Relaxed structures: Immm Sr2PdO3(001) on P-4m2 CdZnTe2(100) [zincblende (110)]

6 cells of Sr2PdO3(001) on 3 of CdZnTe2(100), with [010] along [011]; the film is strained by +3.6% and −2.8% in the plane and +0.1% along its normal. The learned potential PET-MAD placed the film on the substrate, for up to three pairs of terminations. DFT then relaxed up to 6 Å on each side of the interface, with the rest of the substrate held and the rest of the film rigid, and the same atoms of each slab alone.

The interface (15 Cd, 72 O, 24 Pd, 48 Sr, 30 Te and 15 Zn atoms), relaxed in r2SCAN+rVV10:
204
Lattice="4.4305 6.3806 0 -8.861 6.3806 0 0 0 60.48" pbc="T T F"
Te -0.002 1.645 7.146
Te -4.432 8.025 7.146
Te -0.002 8.025 7.146
Zn -2.219 2.778 7.935
Zn -6.649 9.159 7.935
Zn -2.218 9.159 7.935
Cd 0.002 0.088 9.49
Cd -4.429 6.468 9.49
Cd 0.001 6.468 9.49
Te -2.216 4.718 9.66
Te 2.215 4.718 9.66
Te -2.216 11.098 9.66
Te 0 1.727 11.815
Zn -2.215 3.19 11.815
Zn 2.215 3.19 11.815
Te -4.431 8.108 11.815
Te 0 8.108 11.815
Zn -2.215 9.571 11.815
Cd 0 0 14.03
Te -2.215 4.653 14.03
Te 2.215 4.653 14.03
Cd -4.43 6.381 14.03
Cd 0 6.381 14.03
Te -2.215 11.034 14.03
Te 0 1.727 16.245
Zn -2.215 3.19 16.245
Zn 2.215 3.19 16.245
Te -4.431 8.108 16.245
Te 0 8.108 16.245
Zn -2.215 9.571 16.245
Cd 0 0 18.46
Te -2.215 4.653 18.46
Te 2.215 4.653 18.46
Cd -4.43 6.381 18.46
Cd 0 6.381 18.46
Te -2.215 11.034 18.46
Te 0 1.727 20.676
Zn -2.215 3.19 20.676
Zn 2.215 3.19 20.676
Te -4.431 8.108 20.676
Te 0 8.108 20.676
Zn -2.215 9.571 20.676
Te 2.208 4.762 22.793
Te -2.208 11.063 22.831
Te -2.217 4.633 22.875
Cd -4.413 6.39 22.877
Cd 0.032 0.069 22.979
Cd -0.046 6.444 22.975
Zn -2.239 3.072 25.007
Zn 2.136 3.428 25.029
Te -4.487 8.255 25
Zn -2.195 9.591 25.008
Te 0.054 1.759 25.243
Te -0.046 8.026 25.309
Cd -4.425 6.037 26.562
Te -2.258 4.496 27.193
Te -2.222 10.982 27.198
Te 2.334 4.663 27.297
Cd -0.041 6.14 27.551
Cd -8.737 6.524 27.598
O 0.311 0.743 29.777
O -0.314 6.247 29.848
Sr -0.684 8.868 30.017
O -2.611 2.76 30.099
Sr -0.203 3.546 30.053
O -5.557 5.079 30.114
Sr -6.033 7.827 30.112
O -3.364 8.241 30.054
O 2.607 3.993 30.161
Sr -3.134 5.747 30.161
Sr 2.256 6.574 30.248
Sr -3.632 10.734 30.227
O -1.781 4.728 31.85
O 1.085 2.606 31.88
Pd 0.357 0.768 32.022
Pd -0.374 6.134 32.026
O -4.822 6.912 32.012
O -1.843 9.568 32.04
Pd -2.583 2.893 32.101
Pd 2.56 3.941 32.134
Pd -5.539 5.056 32.122
Pd -3.317 8.213 32.099
O -4.831 11.688 32.148
O 1.105 7.439 32.223
Sr -0.05 3.464 33.959
Sr -2.998 5.572 33.972
Sr 2.351 6.486 34.016
Sr -5.944 7.731 34.011
Sr -0.611 8.675 33.976
Sr -3.561 10.758 34.005
O 0.399 0.812 34.065
O -0.398 6.036 34.075
O -2.553 2.976 34.181
O 2.555 3.912 34.217
O -5.522 5.033 34.196
O -3.296 8.19 34.168
O 0.027 3.409 36.438
O -2.927 5.536 36.438
O 2.242 6.6 36.438
O -5.881 7.663 36.438
O -0.712 8.726 36.438
O -3.665 10.853 36.438
Sr 0.396 0.752 36.619
Sr -2.558 2.879 36.619
Sr 2.611 3.942 36.619
Sr -5.512 5.006 36.619
Sr -0.343 6.069 36.619
Sr -3.296 8.196 36.619
O -1.083 1.814 38.494
Pd 0.024 3.41 38.498
O -4.036 3.941 38.494
O 1.133 5.005 38.494
Pd -2.93 5.537 38.498
O -6.99 6.068 38.494
Pd 2.239 6.601 38.498
O -1.821 7.131 38.494
Pd -5.883 7.664 38.498
Pd -0.715 8.727 38.498
O -4.775 9.258 38.494
Pd -3.668 10.854 38.498
Sr 0.394 0.752 40.373
Sr -2.559 2.879 40.373
Sr 2.61 3.942 40.373
Sr -5.513 5.005 40.373
Sr -0.344 6.069 40.373
Sr -3.298 8.196 40.373
O 0.026 3.41 40.555
O -2.928 5.537 40.555
O 2.241 6.6 40.555
O -5.881 7.664 40.555
O -0.713 8.727 40.555
O -3.666 10.854 40.555
O 0.396 0.751 42.836
O -2.558 2.878 42.836
O 2.611 3.941 42.836
O -5.511 5.004 42.836
O -0.342 6.068 42.836
O -3.296 8.195 42.836
Sr 0.026 3.411 43.016
Sr -2.927 5.537 43.016
Sr 2.242 6.601 43.016
Sr -5.881 7.664 43.016
Sr -0.712 8.728 43.016
Sr -3.666 10.855 43.016
Pd 0.393 0.752 44.895
O 1.502 2.346 44.892
Pd -2.56 2.879 44.895
Pd 2.608 3.942 44.895
O -1.452 4.473 44.892
Pd -5.514 5.005 44.895
O 3.717 5.536 44.892
Pd -0.345 6.069 44.895
O -4.406 6.6 44.892
O 0.763 7.663 44.892
Pd -3.299 8.196 44.895
O -2.19 9.79 44.892
Sr 0.025 3.41 46.771
Sr -2.928 5.537 46.771
Sr 2.24 6.601 46.771
Sr -5.882 7.664 46.771
Sr -0.713 8.728 46.771
Sr -3.667 10.854 46.771
O 0.395 0.751 46.953
O -2.559 2.878 46.953
O 2.61 3.942 46.953
O -5.512 5.005 46.953
O -0.343 6.069 46.953
O -3.297 8.195 46.953
O 0.044 3.39 49.227
O -2.909 5.517 49.227
O 2.26 6.58 49.227
O -5.863 7.644 49.227
O -0.694 8.707 49.227
O -3.648 10.834 49.227
Sr 0.369 0.772 49.408
Sr -2.585 2.899 49.408
Sr 2.584 3.962 49.408
Sr -5.538 5.025 49.408
Sr -0.369 6.089 49.408
Sr -3.323 8.216 49.408
O -1.258 1.933 51.324
Pd 0.069 3.375 51.292
O -4.212 4.06 51.324
O 0.957 5.124 51.324
Pd -2.885 5.502 51.292
O -7.165 6.187 51.324
Pd 2.284 6.565 51.292
O -1.996 7.25 51.324
Pd -5.839 7.628 51.292
Pd -0.67 8.692 51.292
O -4.95 9.377 51.324
Pd -3.623 10.819 51.292
Sr 0.364 0.782 53.18
Sr -2.59 2.909 53.18
Sr 2.579 3.972 53.18
Sr -5.543 5.036 53.18
Sr -0.374 6.099 53.18
Sr -3.328 8.226 53.18
O 0.053 3.385 53.337
O -2.901 5.512 53.337
O 2.268 6.575 53.337
O -5.854 7.639 53.337
O -0.685 8.702 53.337
O -3.639 10.829 53.337

The strained slab of Immm Sr2PdO3(001) alone (72 O, 24 Pd and 48 Sr atoms), relaxed in r2SCAN+rVV10:
144
Lattice="4.4305 6.3806 0 -8.861 6.3806 0 0 0 38.4" pbc="T T F"
O 0.38 0.767 7.541
O -2.574 2.894 7.54
O 2.593 3.942 7.541
O -5.528 5.021 7.54
O -0.361 6.071 7.541
O -3.313 8.2 7.541
Sr 0.115 3.339 7.684
Sr -2.837 5.468 7.685
Sr 2.107 6.702 7.683
Sr -5.791 7.596 7.687
Sr -0.845 8.831 7.682
Sr -3.799 10.958 7.685
O 3.331 5.804 9.543
O 0.377 7.931 9.544
O -2.576 10.059 9.547
Pd 0.379 0.76 9.594
Pd -2.574 2.887 9.593
Pd 2.596 3.949 9.594
O -1.091 4.221 9.568
Pd -5.527 5.014 9.594
Pd -0.358 6.076 9.594
O -4.046 6.35 9.566
Pd -3.311 8.204 9.594
O -7.001 8.476 9.57
Sr 0.109 3.342 11.511
Sr -2.846 5.471 11.511
Sr 2.142 6.674 11.509
Sr -5.799 7.596 11.512
Sr -0.812 8.802 11.509
Sr -3.767 10.927 11.511
O 0.38 0.753 11.667
O -2.573 2.881 11.666
O 2.6 3.953 11.668
O -5.525 5.008 11.667
O -0.353 6.079 11.667
O -3.307 8.206 11.668
O 0.016 3.414 13.954
O -2.938 5.541 13.954
O 2.231 6.604 13.954
O -5.891 7.668 13.954
O -0.722 8.731 13.954
O -3.676 10.858 13.954
Sr 0.385 0.757 14.134
Sr -2.569 2.884 14.134
Sr 2.6 3.947 14.134
Sr -5.522 5.011 14.134
Sr -0.354 6.074 14.134
Sr -3.307 8.201 14.134
O -1.093 1.819 16.01
Pd 0.013 3.415 16.013
O -4.047 3.946 16.01
O 1.122 5.009 16.01
Pd -2.94 5.542 16.013
O -7.001 6.073 16.01
Pd 2.228 6.605 16.013
O -1.832 7.136 16.01
Pd -5.894 7.669 16.013
Pd -0.725 8.732 16.013
O -4.785 9.263 16.01
Pd -3.679 10.859 16.013
Sr 0.384 0.756 17.889
Sr -2.57 2.883 17.889
Sr 2.599 3.947 17.889
Sr -5.524 5.01 17.889
Sr -0.355 6.074 17.889
Sr -3.308 8.201 17.889
O 0.015 3.415 18.071
O -2.939 5.542 18.071
O 2.23 6.605 18.071
O -5.892 7.668 18.071
O -0.723 8.732 18.071
O -3.677 10.859 18.071
O 0.385 0.755 20.351
O -2.568 2.882 20.351
O 2.6 3.946 20.351
O -5.522 5.009 20.351
O -0.353 6.073 20.351
O -3.307 8.199 20.351
Sr 0.016 3.415 20.532
Sr -2.938 5.542 20.532
Sr 2.231 6.606 20.532
Sr -5.892 7.669 20.532
Sr -0.723 8.732 20.532
Sr -3.676 10.859 20.532
Pd 0.383 0.756 22.411
O 1.491 2.351 22.407
Pd -2.571 2.883 22.411
Pd 2.598 3.947 22.411
O -1.463 4.478 22.407
Pd -5.525 5.01 22.411
O 3.706 5.541 22.407
Pd -0.356 6.074 22.411
O -4.416 6.604 22.407
O 0.753 7.668 22.407
Pd -3.31 8.2 22.411
O -2.201 9.795 22.407
Sr 0.015 3.415 24.287
Sr -2.939 5.542 24.287
Sr 2.23 6.605 24.287
Sr -5.893 7.669 24.287
Sr -0.724 8.732 24.287
Sr -3.678 10.859 24.287
O 0.384 0.756 24.468
O -2.569 2.883 24.468
O 2.6 3.946 24.468
O -5.523 5.01 24.468
O -0.354 6.073 24.468
O -3.308 8.2 24.468
O 0.034 3.395 26.742
O -2.92 5.522 26.742
O 2.249 6.585 26.742
O -5.874 7.649 26.742
O -0.705 8.712 26.742
O -3.658 10.839 26.742
Sr 0.358 0.776 26.924
Sr -2.595 2.903 26.924
Sr 2.574 3.967 26.924
Sr -5.549 5.03 26.924
Sr -0.38 6.094 26.924
Sr -3.334 8.22 26.924
O -1.268 1.938 28.84
Pd 0.058 3.379 28.807
O -4.222 4.065 28.84
O 0.947 5.128 28.84
Pd -2.896 5.506 28.807
O -7.176 6.192 28.84
Pd 2.273 6.57 28.807
O -2.007 7.255 28.84
Pd -5.849 7.633 28.807
Pd -0.68 8.697 28.807
O -4.961 9.382 28.84
Pd -3.634 10.823 28.807
Sr 0.353 0.786 30.695
Sr -2.6 2.913 30.695
Sr 2.569 3.977 30.695
Sr -5.554 5.04 30.695
Sr -0.385 6.104 30.695
Sr -3.339 8.231 30.695
O 0.042 3.39 30.853
O -2.911 5.517 30.853
O 2.258 6.58 30.853
O -5.865 7.644 30.853
O -0.696 8.707 30.853
O -3.65 10.834 30.853

The interface (15 Cd, 72 O, 24 Pd, 48 Sr, 30 Te and 15 Zn atoms), relaxed in r2SCAN+rVV10:
204
Lattice="4.4305 6.3806 0 -8.861 6.3806 0 0 0 60.48" pbc="T T F"
Te -2.219 4.465 6.835
Te 2.211 4.465 6.835
Te -2.219 10.846 6.835
Cd -4.434 5.92 7.555
Cd -0.004 5.92 7.555
Cd -4.434 12.3 7.555
Zn -2.218 3.23 9.141
Zn 2.213 3.23 9.141
Zn -2.218 9.61 9.141
Te -0.003 1.747 9.201
Te -4.434 8.128 9.201
Te -0.003 8.128 9.201
Cd 0 0 11.405
Te -2.215 4.653 11.405
Te 2.215 4.653 11.405
Cd -4.43 6.381 11.405
Cd 0 6.381 11.405
Te -2.215 11.034 11.405
Te 0 1.727 13.62
Zn -2.215 3.19 13.62
Zn 2.215 3.19 13.62
Te -4.431 8.108 13.62
Te 0 8.108 13.62
Zn -2.215 9.571 13.62
Cd 0 0 15.835
Te -2.215 4.653 15.835
Te 2.215 4.653 15.835
Cd -4.43 6.381 15.835
Cd 0 6.381 15.835
Te -2.215 11.034 15.835
Te 0 1.727 18.05
Zn -2.215 3.19 18.05
Zn 2.215 3.19 18.05
Te -4.431 8.108 18.05
Te 0 8.108 18.05
Zn -2.215 9.571 18.05
Cd 0 0 20.266
Te -2.215 4.653 20.266
Te 2.215 4.653 20.266
Cd -4.43 6.381 20.266
Cd 0 6.381 20.266
Te -2.215 11.034 20.266
Zn -2.222 3.161 22.442
Zn -6.642 9.54 22.444
Zn -2.221 9.546 22.444
Te -0.004 1.692 22.523
Te -4.429 8.066 22.525
Te -0.006 8.071 22.514
Te -2.236 4.674 24.629
Te 2.228 4.659 24.642
Te -2.21 11.075 24.625
Cd 0.004 0.046 24.843
Cd 0.002 6.365 24.783
Cd -4.43 6.446 24.871
Zn -2.208 9.133 26.337
Zn -2.21 2.743 26.362
Zn -6.669 9.116 26.39
Te -0.004 7.984 27.072
Te -0.029 1.603 27.188
Te -4.427 8.051 27.174
O -1.743 2.289 30.325
O -4.697 4.398 30.326
O 0.476 5.429 30.337
O -7.639 6.519 30.334
O -2.488 7.572 30.335
O -5.444 9.709 30.313
Sr -2.009 4.866 30.447
Sr 2.938 6.093 30.427
Sr 0.947 2.723 30.482
Sr -4.974 6.955 30.468
Sr -0.02 8.212 30.494
Sr -2.975 10.327 30.451
O 1.228 7.294 32.336
O -1.752 9.438 32.322
O -4.708 11.57 32.303
Pd -1.742 2.269 32.376
O -0.262 3.599 32.377
Pd -4.696 4.389 32.377
Pd 0.479 5.446 32.381
O -3.207 5.719 32.357
Pd -7.648 6.512 32.377
Pd -2.483 7.58 32.38
O -6.173 7.859 32.367
Pd -5.434 9.715 32.368
Sr 0.95 2.71 34.294
Sr -2.004 4.838 34.291
Sr 2.977 6.048 34.283
Sr -4.962 6.968 34.291
Sr 0.026 8.168 34.292
Sr -2.929 10.301 34.291
O -5.421 9.716 34.446
O -1.738 2.252 34.452
O -4.693 4.379 34.452
O 0.481 5.459 34.458
O -7.651 6.503 34.455
O -2.474 7.584 34.456
O 0.852 2.787 36.735
O -2.101 4.913 36.735
O 3.068 5.977 36.735
O -5.055 7.04 36.735
O 0.114 8.104 36.735
O -2.84 10.231 36.735
Sr -1.732 2.256 36.916
Sr -4.686 4.383 36.916
Sr 0.483 5.447 36.916
Sr -7.64 6.51 36.916
Sr -2.471 7.573 36.916
Sr -5.425 9.7 36.916
O -0.257 1.192 38.791
Pd 0.85 2.788 38.795
O -3.211 3.318 38.791
O 1.958 4.382 38.791
Pd -2.104 4.915 38.795
O -6.165 5.445 38.791
Pd 3.065 5.978 38.795
O -0.996 6.509 38.791
Pd -5.058 7.041 38.795
Pd 0.111 8.105 38.795
O -3.949 8.636 38.791
Pd -2.843 10.232 38.795
Sr -1.734 2.256 40.671
Sr -4.687 4.383 40.671
Sr 0.482 5.446 40.671
Sr -7.641 6.51 40.671
Sr -2.472 7.573 40.671
Sr -5.426 9.7 40.671
O 0.851 2.787 40.852
O -2.102 4.914 40.852
O 3.067 5.978 40.852
O -5.056 7.041 40.852
O 0.113 8.105 40.852
O -2.841 10.232 40.852
O -1.732 2.255 43.133
O -4.686 4.382 43.133
O 0.483 5.445 43.133
O -7.639 6.509 43.133
O -2.471 7.572 43.133
O -5.424 9.699 43.133
Sr 0.852 2.788 43.314
Sr -2.102 4.915 43.314
Sr 3.067 5.978 43.314
Sr -5.055 7.042 43.314
Sr 0.113 8.105 43.314
Sr -2.84 10.232 43.314
Pd -1.735 2.256 45.193
O -0.626 3.85 45.189
Pd -4.689 4.383 45.193
Pd 0.48 5.446 45.193
O -3.58 5.977 45.189
Pd -7.642 6.51 45.193
O 1.589 7.041 45.189
Pd -2.473 7.573 45.193
O -6.534 8.104 45.189
O -1.365 9.168 45.189
Pd -5.427 9.7 45.193
O -4.318 11.294 45.189
Sr 0.851 2.788 47.068
Sr -2.103 4.915 47.068
Sr 3.066 5.978 47.068
Sr -5.057 7.042 47.068
Sr 0.112 8.105 47.068
Sr -2.841 10.232 47.068
O -1.733 2.256 47.25
O -4.687 4.383 47.25
O 0.482 5.446 47.25
O -7.64 6.509 47.25
O -2.471 7.573 47.25
O -5.425 9.7 47.25
O 0.87 2.767 49.524
O -2.084 4.894 49.524
O 3.085 5.958 49.524
O -5.037 7.021 49.524
O 0.132 8.085 49.524
O -2.822 10.211 49.524
Sr -1.759 2.276 49.706
Sr -4.713 4.403 49.706
Sr 0.456 5.466 49.706
Sr -7.666 6.53 49.706
Sr -2.497 7.593 49.706
Sr -5.451 9.72 49.706
O -0.432 1.311 51.622
Pd 0.894 2.752 51.589
O -3.386 3.438 51.622
O 1.783 4.501 51.622
Pd -2.059 4.879 51.589
O -6.34 5.564 51.622
Pd 3.11 5.942 51.589
O -1.171 6.628 51.622
Pd -5.013 7.006 51.589
Pd 0.156 8.069 51.589
O -4.124 8.755 51.622
Pd -2.798 10.196 51.589
Sr -1.764 2.286 53.477
Sr -4.718 4.413 53.477
Sr 0.451 5.476 53.477
Sr -7.671 6.54 53.477
Sr -2.502 7.603 53.477
Sr -5.456 9.73 53.477
O 0.879 2.763 53.635
O -2.075 4.889 53.635
O 3.094 5.953 53.635
O -5.029 7.016 53.635
O 0.14 8.08 53.635
O -2.813 10.207 53.635
